Relaxed structures: amorphous SiO2/HfO2 with an oxide layer of 75% Pa and 25% Sc

Each slab has the added oxide between SiO2 below and HfO2 above. Learned potentials melted, quenched and relaxed it. DFT then relaxed only its middle, for up to 12 steps.

A slab (Hf24O114Pa6Sc2Si24), relaxed in r2SCAN:
170
Lattice="10.5 0 0 0 10.5 0 0 0 30" pbc="T T F"
O 7.008 1.477 5.488
O 7.602 4.289 5.521
O 7.91 9.407 5.573
O 3.692 1.853 5.688
O 8.846 6.849 5.746
O 3.615 4.779 5.788
O 2.352 7.379 5.864
O 5.194 10.15 5.892
O 0.074 8.82 6.096
Si 6.789 10.482 6.132
O 2.514 9.981 6.19
Si 7.038 2.917 6.258
Si 9.007 8.393 6.299
Si 3.836 0.393 6.442
Si 3.943 3.288 6.442
Si 7.943 5.652 6.393
Si 2.973 6.073 6.611
Si 1.629 8.667 6.584
O 6.534 6.389 6.705
O 5.534 3.272 6.798
O 8.116 2.613 7.424
O 1.665 5.462 7.362
O 4.109 6.675 7.617
O 2.869 3.189 7.672
O 8.678 5.124 7.757
O 6.96 10.434 7.753
O 8.649 8.45 7.897
O 3.984 0.674 8.047
O 0.127 3.354 7.976
Si 5.672 6.67 8.037
Si 1.584 4.051 8.14
O 1.655 8.47 8.21
Si 9.042 3.619 8.271
O 6.181 8.06 8.732
Si 7.398 9.168 8.673
O 5.913 5.393 9.005
O 1.832 0.148 9.501
Si 3.395 0.62 9.514
O 1.739 4.384 9.722
Si 1.405 9.062 9.701
O 8.803 3.428 9.83
O 7.882 9.621 10.14
O 10.394 8.886 10.244
O 3.713 2.003 10.289
O 4.213 9.999 10.355
O 5.916 3.347 10.624
Si 6.07 4.965 10.559
O 2.366 8.382 10.881
O 7.557 5.367 11.079
Si 9.184 9.548 11.115
Si 1.227 4.333 11.245
Si 8.757 4.258 11.218
Si 4.872 2.363 11.351
O 10.227 4.955 11.427
O 4.904 5.57 11.547
Si 3.329 9.489 11.627
O 9.711 0.467 11.683
O 1.226 2.817 11.8
O 2.275 0.126 12.12
O 5.595 1.116 12.066
O 2.31 5.172 12.147
O 8.375 3.235 12.377
O 8.756 8.716 12.462
O 4.158 3.24 12.559
Si 3.843 4.89 12.582
O 4.377 9.344 12.864
Pa 0.718 1.191 13.03
Si 5.344 0.103 13.341
O 6.758 9.953 13.761
Si 8.181 9.173 13.917
Sc 8.355 2.912 14.248
O 4.056 5.087 14.163
O 10.452 2.724 14.309
O 4.75 1.097 14.487
O 9.212 10.368 14.507
O 1.828 0.387 14.672
O 8.126 8.004 15.006
Pa 4.508 3.181 15.193
O 6.575 3.684 15.197
O 8.999 4.587 15.21
O 2.381 3.073 15.805
Pa 0.632 4.416 15.878
O 1.531 6.253 15.872
O 8.141 1.735 15.992
Si 9.101 0.435 16.09
O 3.416 9.322 16.437
O 0.091 0.858 16.53
Pa 2.172 0.461 16.673
Sc 8.289 7.626 16.931
Pa 7.907 4.222 17.012
O 4.771 2.564 17.096
O 4.038 6.217 17.078
Hf 2.513 7.619 17.069
O 8.777 9.687 17.109
O 10.02 3.265 17.206
O 9.589 5.954 17.24
O 6.92 6.064 17.163
O 1.108 9.206 17.434
O 6.419 4.05 18.7
Pa 5.144 6.119 18.738
O 1.478 7.07 18.708
O 1.085 1.049 18.826
O 6.455 8.14 18.765
O 3.668 0.721 18.883
O 1.036 4.372 18.934
O 3.779 8.053 18.9
Hf 10.184 9.828 18.863
O 6.232 0.793 18.979
O 9.034 1.036 19.026
O 9.224 7.889 18.971
O 3.867 4.277 19.089
O 8.928 4.342 19.137
Hf 4.984 2.49 19.182
Hf 10.331 2.669 19.317
Hf 10.299 6.036 19.292
Hf 5.107 9.642 19.391
O 1.225 9.481 20.304
O 6.519 6.108 20.426
Hf 2.355 0.812 20.482
Hf 7.633 0.87 20.509
Hf 2.408 4.389 20.499
Hf 2.384 7.756 20.485
Hf 7.739 7.932 20.464
Hf 7.545 4.299 20.584
O 6.441 2.602 20.739
O 1.249 2.612 20.775
O 9.011 9.652 20.826
O 3.759 2.469 20.894
O 1.181 6.081 20.903
O 3.765 6.159 20.86
O 8.984 6.163 20.947
O 6.479 9.584 20.864
O 9.004 2.634 20.98
O 3.752 9.625 20.968
O 7.866 0.848 22.612
O 2.616 0.865 22.613
O 7.866 4.349 22.607
O 2.617 4.359 22.606
O 2.616 7.867 22.61
O 7.866 7.851 22.61
O 5.146 0.856 22.805
O 10.396 0.858 22.808
O 5.145 4.356 22.802
O 10.395 4.356 22.808
O 5.145 7.859 22.804
O 10.393 7.861 22.809
Hf 4.03 2.607 23.091
Hf 9.281 2.605 23.094
Hf 4.034 6.108 23.088
Hf 9.283 6.105 23.093
Hf 4.029 9.608 23.095
Hf 9.279 9.608 23.097
Hf 1.366 0.861 24.2
Hf 6.615 0.851 24.197
Hf 1.371 4.358 24.194
Hf 6.618 4.351 24.192
Hf 1.368 7.861 24.196
Hf 6.617 7.851 24.195
O 0.221 2.61 24.624
O 2.664 2.614 24.568
O 5.469 2.604 24.619
O 7.91 2.6 24.565
O 0.226 6.11 24.619
O 2.667 6.111 24.56
O 5.473 6.105 24.616
O 7.915 6.095 24.565
O 0.219 9.613 24.625
O 2.662 9.612 24.57
O 5.468 9.604 24.623
O 7.91 9.596 24.571

A slab (Hf24O114Pa6Sc2Si24), relaxed in r2SCAN:
170
Lattice="10.5 0 0 0 10.5 0 0 0 30" pbc="T T F"
O 0.666 5.363 5.379
O 9.705 2.914 5.461
O 2.442 7.147 5.749
O 4.953 0.424 5.82
O 10.183 0.298 5.888
O 7.594 1.298 5.899
O 0.193 8.203 5.986
O 2.316 9.972 5.986
Si 9.18 1.547 6.238
Si 10.303 4.247 6.195
O 4.221 5.457 6.228
Si 0.956 6.766 6.203
O 5.508 2.968 6.355
O 4.506 8.368 6.448
Si 6.073 1.426 6.502
O 6.653 5.391 6.493
Si 0.749 9.684 6.451
Si 3.874 9.891 6.523
O 9.153 5.271 6.654
Si 3.725 6.947 6.685
Si 5.353 4.503 6.872
O 0.578 3.699 7.516
Si 7.882 5.614 7.498
O 9.308 1.839 7.836
O 0.909 6.389 7.802
O 6.154 0.969 8.068
O 7.91 7.113 8.149
O 0.769 9.697 8.085
O 3.804 10.355 8.087
O 3.369 6.848 8.281
O 5.13 4.514 8.493
Si 10.492 2.656 8.612
O 7.689 4.542 8.719
Si 4.909 0.551 9.037
O 1.204 1.643 8.99
Si 2.011 6.292 8.988
Si 0.859 0.096 9.437
O 4.089 2.131 9.459
O 2.425 4.705 9.45
Si 6.265 4.586 9.689
Si 7.793 7.089 9.794
O 9.883 2.997 10.076
Si 3.473 3.535 10.116
O 1.545 7.218 10.199
O 9.997 0.338 10.341
O 6.509 6.141 10.26
O 7.368 8.557 10.265
O 5.329 10.439 10.422
O 1.901 9.848 10.451
O 6.791 3.314 10.561
O 9.072 6.589 10.688
O 4.678 4.471 10.818
O 3.877 8.088 11.008
Si 2.3 8.387 11.033
Si 9.749 1.744 11.144
O 2.649 3.085 11.483
Pa 5.795 8.78 11.659
O 8.336 1.828 11.947
Si 7.545 3.254 11.962
O 8.66 4.415 12.132
Si 9.311 5.883 12.141
O 0.371 1.927 12.283
O 0.406 5.829 12.468
O 1.786 8.13 12.58
Si 1.85 2.382 12.678
Sc 4.923 5.065 12.729
O 6.026 6.692 13.009
O 6.378 3.453 13.101
O 2.987 5.763 13.204
Si 1.591 6.645 13.2
O 7.284 8.863 13.189
O 2.625 1.106 13.281
O 4.67 9.618 13.279
O 8.676 6.672 13.405
Si 7.294 7.38 13.854
O 1.726 3.404 13.979
O 4.646 4.417 14.734
Pa 3.594 10.471 14.741
O 1.368 6.619 14.85
O 8.269 3.746 14.975
O 4.854 1.585 15.248
Hf 6.238 3.058 15.2
O 1.501 9.314 15.18
Pa 2.657 4.69 15.298
O 6.998 7.347 15.418
O 3.881 8.379 15.834
O 7.603 1.49 15.905
Pa 9.326 3.064 16.468
O 0.711 2.084 16.555
Pa 1.891 8.122 16.61
Sc 5.67 7.914 16.706
O 2.898 0.079 16.861
O 6.457 3.85 16.991
O 10.186 4.796 17.034
O 2.821 6.12 16.994
Si 7.716 0.411 17.091
O 2.969 3.538 17.111
O 6.491 9.835 17.093
O 9.261 0.008 17.291
Hf 2.269 1.676 17.726
O 5.449 6.373 17.819
O 7.389 1.195 18.547
O 0.881 8.771 18.621
O 8.507 3.513 18.723
Hf 2.672 4.966 18.716
Hf 6.441 4.975 18.651
O 8.177 6.149 18.816
O 1.031 6.253 18.82
O 4.612 8.653 18.794
O 1.124 3.622 19.014
O 4.107 1.378 19.111
Hf 9.876 5.081 19.148
O 1.218 0.901 19.248
O 4.539 4.262 19.217
Hf 9.921 10.07 19.193
O 8.036 9.096 19.274
Pa 5.786 10.284 19.301
O 2.975 6.259 20.308
Hf 7.983 2.373 20.355
Hf 8.036 7.467 20.434
Hf 1.153 7.613 20.41
O 9.578 1.149 20.468
Hf 4.636 2.722 20.486
O 6.251 6.438 20.46
Hf 4.531 7.488 20.515
Hf 0.837 2.382 20.565
O 9.847 6.454 20.691
O 6.217 1.247 20.759
O 6.48 3.749 20.789
O 9.77 3.691 20.922
O 10.029 8.949 20.92
O 2.74 3.285 20.972
O 2.815 8.767 20.982
O 6.12 8.954 20.986
O 1.055 2.466 22.607
O 4.558 2.463 22.603
O 8.056 2.467 22.602
O 1.063 7.716 22.589
O 4.558 7.715 22.6
O 8.057 7.717 22.593
O 1.063 4.991 22.792
O 4.56 4.991 22.793
O 8.061 4.994 22.79
O 1.061 10.246 22.786
O 4.562 10.242 22.799
O 8.059 10.245 22.793
Hf 2.811 3.875 23.086
Hf 6.31 3.877 23.081
Hf 9.809 3.879 23.087
Hf 2.81 9.128 23.078
Hf 6.311 9.129 23.083
Hf 9.81 9.132 23.072
Hf 1.059 1.211 24.187
Hf 4.561 1.214 24.188
Hf 8.06 1.216 24.186
Hf 1.063 6.468 24.175
Hf 4.562 6.462 24.183
Hf 8.062 6.467 24.178
O 9.811 7.762 24.543
O 2.807 0.065 24.607
O 6.313 0.066 24.614
O 9.812 0.068 24.604
O 2.81 2.508 24.562
O 6.308 2.508 24.557
O 9.803 2.511 24.564
O 2.813 5.317 24.608
O 6.311 5.316 24.606
O 9.812 5.322 24.606
O 2.805 7.76 24.553
O 6.314 7.757 24.555

A slab (Hf24O114Pa6Sc2Si24), relaxed in r2SCAN:
170
Lattice="10.5 0 0 0 10.5 0 0 0 30" pbc="T T F"
O 9.567 7.525 5.294
O 6.724 8.22 5.273
O 1.742 6.793 5.75
O 4.538 7.1 5.794
Si 8.147 7.855 6.062
Si 5.357 8.448 6.211
Si 0.199 6.823 6.273
O 7.968 3.675 6.443
O 10.166 5.298 6.522
Si 3.17 6.574 6.522
O 4.016 9.436 6.553
O 6.979 1.038 6.735
O 5.403 3.307 6.723
O 3.407 5.007 6.774
O 8.493 9.266 6.844
O 7.877 6.436 6.907
Si 6.842 2.643 7.071
Si 8.683 5.002 7.128
O 6.141 8.973 7.568
Si 7.304 10.127 7.556
Si 4.506 4.257 7.69
O 0.11 7.643 7.675
O 3.148 7.397 7.927
Si 3.329 9.028 8.002
O 1.824 9.548 8.251
O 5.345 5.358 8.603
O 6.963 2.756 8.681
O 3.683 3.305 8.701
O 8.854 4.557 8.702
Si 0.592 8.653 8.838
O 7.638 0.006 9.083
O 9.391 1.949 9.328
O 4.172 9.455 9.318
O 10.077 9.801 9.322
Si 8.343 3.208 9.477
Si 9.063 0.432 9.78
O 1.058 7.797 10.107
Si 3.553 2.924 10.25
Si 5.253 5.414 10.249
O 4.389 1.494 10.515
Si 3.842 10.414 10.59
O 2.068 2.655 10.804
O 4.748 6.836 10.848
O 4.256 4.258 10.881
O 6.715 5.165 10.865
O 2.287 10.485 11.046
O 8.226 3.256 11.088
O 9.275 0.516 11.408
Si 1.216 7.467 11.668
O 1.146 5.836 11.76
O 4.76 9.839 11.81
O 2.653 7.949 12.278
Pa 1.28 1.346 12.37
O 10.452 8.034 12.504
Pa 7.336 4.319 12.713
O 7.162 1.347 12.828
Pa 4.662 7.531 12.818
Si 8.669 0.799 12.935
O 9.406 4.948 13.009
Si 0.523 5.004 12.979
Hf 5.258 0.881 13.138
O 5.359 3.256 13.086
O 3.257 1.623 13.192
O 1.159 3.517 13.16
O 6.213 6.274 13.204
O 9.7 1.866 13.6
O 8.703 9.83 13.605
O 0.765 10.161 13.61
O 3.443 5.938 13.845
Si 10.089 8.966 13.807
O 5.626 9.494 14.085
O 0.965 5.649 14.435
Pa 3.724 3.526 14.465
O 7.852 3.759 14.898
O 5.075 1.576 15.014
Si 2.324 6.349 15.013
O 9.746 7.992 15.049
O 1.992 7.912 15.241
Sc 10.366 3.32 15.348
O 2.043 2.899 15.509
O 3.582 9.873 15.511
O 5.304 4.196 15.646
Si 5.102 9.267 15.614
O 5.011 7.706 15.962
Si 6.809 3.802 16.159
Si 2.285 9.191 16.232
O 3.002 5.672 16.286
O 1.206 10.32 16.538
Si 5.348 1.357 16.629
O 10.16 4.92 16.621
O 5.892 10.27 16.67
Pa 9.023 6.761 16.784
O 6.617 2.345 16.902
O 10.475 2.442 17.082
Sc 1.905 1.651 17.238
O 7.328 4.905 17.21
O 3.929 1.674 17.282
O 7.732 8.197 17.373
Hf 4.117 6.831 17.699
O 2.855 8.602 17.658
O 10.483 7.931 17.77
Hf 10.319 3.859 18.602
O 5.152 5.472 18.647
O 1.899 3.184 18.783
O 9.171 5.684 18.846
O 2.533 5.959 18.815
O 5.231 8.314 18.797
O 8.705 0.258 18.869
O 8.543 3.069 18.938
Hf 6.96 9.435 18.918
O 1.917 0.382 19.052
O 5.417 0.35 19.128
O 5.333 3.134 19.25
Pa 10.402 9.461 19.169
Hf 6.95 4.325 19.32
Hf 3.697 9.652 19.36
Hf 3.607 4.221 19.452
O 8.343 8.375 19.92
O 0.018 2.64 20.391
O 2.966 8.259 20.436
O 0.263 7.906 20.495
Hf 8.675 1.615 20.552
Hf 1.799 1.677 20.649
Hf 5.372 1.646 20.69
Hf 1.931 6.635 20.651
Hf 9.031 6.625 20.66
O 3.493 2.702 20.839
O 7.094 2.796 20.916
O 7.341 5.49 20.887
O 0.031 0.157 20.976
O 7.107 0.182 20.992
O 0.185 5.405 21.017
O 3.64 0.247 21.075
O 3.421 5.288 21.102
O 1.855 1.335 22.731
O 5.366 1.336 22.728
O 8.86 1.342 22.728
O 1.863 6.584 22.723
O 5.358 6.587 22.726
O 8.859 6.59 22.723
O 1.861 4.055 22.919
O 5.359 4.057 22.916
O 8.86 4.062 22.923
O 1.858 9.307 22.92
O 5.359 9.309 22.925
O 8.858 9.312 22.919
Hf 0.111 5.174 23.206
Hf 3.61 5.173 23.206
Hf 7.109 5.176 23.206
Hf 0.108 10.427 23.212
Hf 3.609 10.421 23.211
Hf 7.109 10.428 23.213
Hf 1.859 2.588 24.314
Hf 5.36 2.59 24.31
Hf 8.859 2.589 24.315
Hf 1.858 7.835 24.309
Hf 5.358 7.836 24.312
Hf 8.858 7.84 24.308
O 0.107 1.294 24.689
O 3.611 1.293 24.68
O 7.113 1.295 24.688
O 0.11 3.737 24.738
O 3.61 3.735 24.736
O 7.107 3.738 24.735
O 0.111 6.543 24.677
O 3.609 6.541 24.681
O 7.108 6.544 24.68
O 0.107 8.985 24.736
O 3.606 8.983 24.739
O 7.109 8.986 24.738

A slab (Hf24O114Pa6Sc2Si24), relaxed in r2SCAN:
170
Lattice="10.5 0 0 0 10.5 0 0 0 30" pbc="T T F"
O 8.241 4.316 5.476
O 5.349 4.508 5.609
O 0.232 5.026 5.595
O 10.277 2.437 5.998
O 2.716 5.594 6.009
O 0.695 7.567 6.066
Si 9.689 3.949 6.182
O 0.072 10.287 6.244
Si 6.854 4.629 6.291
O 8.18 1.117 6.438
Si 1.188 6.043 6.413
O 2.595 9.152 6.425
Si 3.985 4.705 6.535
O 5.634 1.477 6.658
Si 0.996 9.025 6.733
Si 9.772 1.103 6.796
O 3.477 3.138 6.773
O 6.851 6.189 6.801
O 5.046 8.304 7.237
Si 7.044 1.832 7.353
O 6.988 3.467 7.442
Si 4.295 1.884 7.47
Si 3.743 9.258 7.574
Si 5.669 6.847 7.74
O 3.729 0.395 7.788
O 9.613 4.097 7.809
O 4.532 5.652 7.785
O 0.929 5.877 8.024
O 0.747 9.041 8.343
O 9.845 1.242 8.448
O 7.288 1.22 8.849
Si 10.188 5.199 8.847
O 4.702 2.615 8.855
O 3.22 8.6 8.967
O 8.946 6.193 9.132
O 6.398 7.083 9.165
Si 8.726 1.113 9.611
Si 1.762 8.906 9.636
O 0.337 4.427 10.06
Si 7.666 6.652 10.055
O 8.831 10.174 10.347
Si 4.271 2.536 10.405
O 2.662 2.843 10.372
O 1.868 10.233 10.558
O 8.968 2.312 10.696
O 1.353 7.731 10.677
Si 1.606 3.929 10.924
O 7.94 7.889 11.034
O 4.563 1.113 11.08
O 5.183 3.669 11.135
O 7.24 5.443 11.114
O 2.462 5.247 11.226
Si 7.98 9.44 11.513
O 6.616 10.271 11.613
O 0.033 0.805 11.995
Si 9.925 2.283 12.025
Si 5.942 4.817 11.952
Si 1.502 0.117 12.104
O 0.736 3.277 12.132
Si 5.291 0.385 12.345
O 4.817 5.966 12.282
Si 1.216 7.599 12.3
Si 3.256 5.489 12.626
O 10.377 6.757 12.593
O 2.57 1.003 12.883
O 1.19 9.152 12.899
O 8.55 9.372 13.029
O 4.623 9.543 13.005
O 2.555 6.932 13.059
O 9.06 2.878 13.258
O 6.662 4.352 13.328
O 5.598 1.522 13.485
O 3.154 4.144 13.454
Pa 8.924 5.334 13.46
O 7.937 7.071 14.209
O 0.56 1.173 14.426
Sc 2.582 2.404 14.395
Pa 4.672 8.059 14.544
Si 8.142 8.688 14.454
O 10.364 4.923 14.553
O 4.636 6.045 15.041
Pa 6.213 2.804 15.119
O 2.907 8.722 15.124
O 6.697 9.186 15.079
O 7.97 1.484 15.388
Pa 9.873 2.527 15.469
Pa 1.071 9.865 15.545
O 8.235 4.088 15.644
O 9.229 9.118 15.553
O 4.213 3.023 15.749
O 2.714 0.795 15.823
O 1.305 3.365 15.786
O 5.718 1.143 16.414
Sc 7.392 10.479 16.737
O 10.427 0.746 16.827
O 4.853 7.751 16.837
O 0.91 8.373 16.933
Hf 4.694 5.707 17.037
O 6.244 4.442 17.065
Hf 3.926 1.442 17.293
O 10.076 5.67 17.495
Hf 1.168 4.331 17.631
Hf 8.26 4.63 17.712
O 9.899 3.147 17.816
O 2.804 5.625 17.771
O 2.446 2.689 17.961
O 7.822 6.603 18.223
O 6.164 9.831 18.248
O 7.723 1.895 18.329
O 8.648 9.813 18.278
O 3.368 10.103 18.318
Pa 9.95 7.85 18.416
Hf 4.751 8.556 18.688
Hf 9.916 1.069 18.813
O 4.777 2.552 18.913
O 5.056 6.383 19.012
O 0.404 9.662 19.237
O 1.399 4.401 19.648
O 0.866 7.009 19.598
O 7.54 4.475 19.724
O 1.131 1.427 19.826
Hf 6.569 2.518 19.79
Hf 2.651 6.094 19.877
Hf 2.786 2.785 19.959
Hf 6.973 6.519 20.03
Hf 7.388 9.886 20.005
Hf 2.18 10.053 20.02
O 3.291 8.133 20.226
O 6.058 8.302 20.284
O 8.639 7.908 20.361
O 8.888 0.834 20.507
O 6.206 0.825 20.585
O 3.496 0.972 20.576
O 3.767 4.514 20.551
O 2.362 2.742 22.111
O 7.611 2.735 22.111
O 2.361 6.237 22.11
O 7.61 6.239 22.11
O 2.36 9.736 22.109
O 7.61 9.738 22.112
O 4.89 2.737 22.309
O 10.141 2.736 22.307
O 4.889 6.238 22.306
O 10.139 6.233 22.308
O 4.891 9.738 22.308
O 10.137 9.735 22.307
Hf 3.778 0.986 22.591
Hf 9.026 0.987 22.593
Hf 3.776 4.488 22.594
Hf 9.026 4.484 22.594
Hf 3.776 7.988 22.593
Hf 9.025 7.984 22.593
Hf 1.114 2.736 23.697
Hf 6.363 2.736 23.698
Hf 1.113 6.234 23.697
Hf 6.362 6.237 23.696
Hf 1.112 9.735 23.694
Hf 6.364 9.737 23.698
O 2.41 0.988 24.062
O 5.218 0.986 24.122
O 7.66 0.99 24.069
O 10.469 0.987 24.12
O 2.41 4.49 24.069
O 5.216 4.488 24.121
O 7.657 4.487 24.066
O 10.467 4.485 24.123
O 2.411 7.986 24.068
O 5.219 7.989 24.12
O 7.661 7.987 24.069
O 10.469 7.985 24.117

A slab (Hf24O114Pa6Sc2Si24), relaxed in r2SCAN:
170
Lattice="10.5 0 0 0 10.5 0 0 0 30" pbc="T T F"
O 6.974 1.133 5.47
O 1.548 0.157 5.694
O 4.211 0.313 5.651
O 9.504 0.503 5.66
O 8.792 3.213 5.66
Si 8.408 1.641 6.059
O 10.424 8.464 6.188
Si 5.689 0.572 6.321
O 9.564 5.928 6.308
Si 2.854 0.858 6.367
O 3.076 2.492 6.441
Si 0.152 10.073 6.354
Si 8.686 4.574 6.605
O 7.142 5.053 6.587
O 6.045 9.573 6.815
Si 9.586 7.378 7.085
O 4.683 4.481 7.204
O 8.088 7.968 7.184
O 5.433 1.809 7.357
Si 4.251 2.934 7.503
O 8.391 1.663 7.694
Si 5.97 5.375 7.651
O 5.741 6.997 7.73
Si 6.633 8.383 7.728
O 2.651 0.529 7.977
O 0.504 2.255 8.032
O 0.215 10.229 7.989
O 9.149 4.119 8.099
Si 9.465 2.589 8.495
Si 1.196 0.878 8.611
O 10.138 7.206 8.619
O 3.826 2.789 9.043
O 6.43 4.784 9.086
O 6.766 9.087 9.17
O 9.418 2.31 10.076
Si 0.151 7.13 10.115
O 1.173 1.095 10.226
O 1.127 3.764 10.317
O 1.581 6.386 10.275
Si 4.112 3.168 10.556
Si 6.643 4.457 10.658
Si 6.382 9.447 10.732
Si 0.376 2.417 10.813
O 3.529 4.658 10.762
O 0.175 8.635 10.752
O 5.349 0.18 10.916
O 5.685 3.189 10.87
Si 1.964 4.985 11.018
O 9.597 6.3 11.035
O 6.139 5.758 11.438
O 7.986 4.027 11.456
O 7.746 9.87 11.498
O 3.569 2.013 11.558
O 5.796 8.232 11.659
Si 4.675 0.957 12.198
Si 0.289 8.998 12.319
O 0.111 2.569 12.406
Si 6.37 6.954 12.461
O 1.574 9.899 12.501
O 1.726 4.934 12.586
Si 9.413 6.537 12.626
O 7.942 7.187 12.842
Si 8.132 10.241 13.02
O 0.109 7.56 13.139
O 9.675 9.809 13.15
O 3.909 10.35 13.111
O 8.209 1.348 13.153
O 5.64 1.743 13.205
Pa 8.584 3.305 13.36
O 9.504 5.181 13.466
Si 2.418 0.102 13.69
Sc 1.485 3.439 13.803
O 5.625 6.511 13.851
O 2.26 1.645 14.108
O 7.3 9.611 14.255
O 4.382 4.116 14.684
O 6.9 4.216 14.652
Si 5.612 5.21 14.821
O 2.055 9.685 15.014
Sc 5.558 2.217 15.096
O 10.171 3.256 15.052
O 1.877 4.823 15.414
O 4.982 0.31 15.701
O 10.116 6.489 15.834
O 7.273 1.496 15.886
Pa 10.455 8.595 16.025
O 9.473 10.281 16.012
O 5.234 5.704 16.366
Pa 7.14 10.038 16.358
Hf 3.519 4.332 16.592
Pa 0.125 4.64 16.58
O 5.359 8.402 16.673
Pa 3.554 9.632 16.7
O 1.81 7.913 16.919
O 8.463 8.199 16.916
O 4.781 2.82 17.002
O 1.842 3.349 17.341
O 2.281 0.328 17.881
Hf 5.378 6.906 18.131
O 3.383 5.588 18.23
O 4.734 0.143 18.319
O 0.106 5.961 18.445
O 7.179 5.957 18.392
O 7.246 0.658 18.532
O 10.158 3.402 18.606
O 10.304 0.86 18.749
O 3.618 8.244 18.73
O 10.471 8.534 18.677
Hf 5.394 2.081 18.848
O 7.07 3.263 18.799
Hf 1.503 2.043 18.858
Hf 1.749 7.316 18.933
Hf 8.607 7.4 18.892
O 6.815 8.409 18.886
Hf 8.684 2.001 19.239
O 3.49 2.697 19.264
O 5.18 5.859 20.006
Hf 3.512 4.564 20.198
Hf 10.472 4.745 20.237
Hf 6.971 4.778 20.176
Hf 10.464 9.955 20.235
Pa 3.615 10.055 20.178
Hf 6.951 9.912 20.271
O 1.814 5.833 20.355
O 8.765 5.911 20.363
O 1.734 0.631 20.452
O 5.405 0.812 20.559
O 1.51 3.33 20.609
O 1.693 8.581 20.611
O 8.736 8.607 20.62
O 8.692 0.611 20.672
O 5.33 3.458 20.689
O 8.762 3.381 20.756
O 5.207 8.765 20.805
O 3.471 4.52 22.37
O 6.982 4.518 22.372
O 10.479 4.52 22.373
O 3.474 9.767 22.365
O 6.983 9.767 22.367
O 10.477 9.768 22.366
O 3.473 1.991 22.564
O 6.979 1.99 22.562
O 10.475 1.991 22.567
O 3.477 7.24 22.565
O 6.975 7.238 22.561
O 10.474 7.239 22.565
Hf 5.226 3.104 22.849
Hf 1.725 8.354 22.847
Hf 5.227 8.354 22.85
Hf 8.726 8.356 22.848
Hf 1.724 3.107 22.856
Hf 8.727 3.108 22.854
Hf 3.474 0.515 23.951
Hf 6.978 0.519 23.952
Hf 10.475 0.516 23.953
Hf 3.474 5.768 23.956
Hf 6.975 5.77 23.956
Hf 10.475 5.769 23.959
O 1.727 4.472 24.332
O 5.222 4.473 24.32
O 8.73 4.474 24.331
O 1.728 9.719 24.322
O 5.227 9.722 24.32
O 8.729 9.722 24.323
O 1.724 1.662 24.382
O 5.226 1.663 24.374
O 8.725 1.665 24.381
O 1.724 6.915 24.38
O 5.227 6.916 24.382
O 8.722 6.917 24.379
